Relaxed point defects in MgIr2O6 (P321)

Each is one defect in a periodic cell, named by the atoms that it adds and removes. Nearby atoms may have rearranged, and its site needn't be the most stable one. Unless it was free, the lattice is the bulk crystal's, which may come from another functional.

One O vacancy (Ir24Mg12O71, net moment 2.4 μB), relaxed in r2SCAN:
107
Lattice="0 -14.9569 -0.003 0 14.9586 8.5507 -8.6068 14.9569 0.003" pbc="T T T"
Ir -1.354 -7.478 0.003
Ir -5.75 -4.932 0.013
Ir -1.461 -2.548 0.001
Mg -4.271 7.469 0.031
O -1.435 -0.863 1.033
O -0.034 1.687 1.03
O -7.174 4.066 1.042
O -4.39 4.069 1.05
O -1.514 4.21 1.047
O -5.749 6.596 1.048
O -1.435 -5.842 1.076
O -2.865 -3.38 1.079
O -0.025 -3.291 1.093
O -4.233 -0.809 1.066
O -5.753 1.624 1.076
O -2.823 1.677 1.091
O -2.768 6.672 1.121
O -7.108 9.154 1.106
O -4.309 9.164 1.05
O -5.784 11.682 1.073
O -7.115 14.149 1.056
O -0.002 -8.284 1.171
Mg -8.575 4.941 2.045
Ir -2.887 -5.04 2.145
Mg -4.298 -2.492 2.133
Ir -2.789 -0.007 2.131
Ir -7.213 2.423 2.132
Ir -2.969 4.996 2.061
Mg -8.592 9.976 2.138
Ir -7.202 12.522 2.142
Mg -4.321 2.444 2.168
Ir -7.087 7.483 2.161
O -1.469 -4.19 3.205
O -2.813 -1.683 3.178
O -0.019 -1.691 3.242
O -4.229 0.784 3.211
O -1.442 0.861 3.23
O -5.807 3.27 3.209
O -0.05 3.32 3.157
O -2.883 3.367 3.167
O -7.172 5.791 3.187
O -4.328 5.752 3.209
O -8.499 8.314 3.242
O -5.706 8.346 3.239
O -2.756 8.305 3.246
O -4.321 10.772 3.19
O -7.163 10.859 3.204
O -5.746 13.313 3.205
O -7.123 15.758 3.226
Ir -1.476 2.552 4.25
Mg -4.252 7.461 4.248
Ir -1.456 -2.55 4.277
Ir -5.775 4.925 4.268
Ir -5.753 10.025 4.282
Ir -5.663 14.95 4.28
Mg -8.598 14.96 4.28
Ir -1.28 7.573 4.364
O -1.481 4.264 5.25
O -1.441 -0.865 5.308
O -0.039 1.711 5.292
O -5.722 6.611 5.298
O -2.748 6.642 5.268
O -4.316 9.153 5.314
O -5.784 11.675 5.349
O -7.123 14.151 5.334
O -5.75 16.592 5.346
O -7.185 19.055 5.346
O -0.026 -3.3 5.375
O -2.825 1.681 5.355
O -4.331 4.195 5.36
O -7.105 9.162 5.384
O -1.446 9.226 5.353
O -2.868 11.586 5.358
O -4.235 14.15 5.351
O -8.513 21.643 5.363
Mg -0.006 4.984 6.397
Ir -2.889 5.055 6.392
Ir -2.914 9.918 6.423
Ir -7.202 12.523 6.415
Mg -4.298 12.47 6.41
Ir -2.794 14.961 6.41
Ir -7.211 17.394 6.402
Mg -4.301 17.452 6.407
Ir -7.061 22.433 6.427
Mg -8.58 24.933 6.471
O -0.037 3.297 7.444
O -2.846 3.383 7.426
O -0.022 -1.691 7.51
O -1.44 0.862 7.502
O -4.296 5.785 7.542
O -1.442 5.854 7.47
O -5.716 8.343 7.531
O -2.812 8.274 7.479
O -4.318 10.787 7.475
O -1.48 10.76 7.499
O -7.153 10.865 7.49
O -5.746 13.322 7.471
O -2.817 13.281 7.457
O -7.117 15.766 7.49
O -4.233 15.767 7.475
O -5.791 18.226 7.46
O -7.123 20.744 7.451
O -8.513 23.227 7.499
Ir -1.467 2.546 8.535
Mg -8.59 14.957 8.544
Ir -5.658 14.957 8.545
Ir -5.76 19.879 8.538
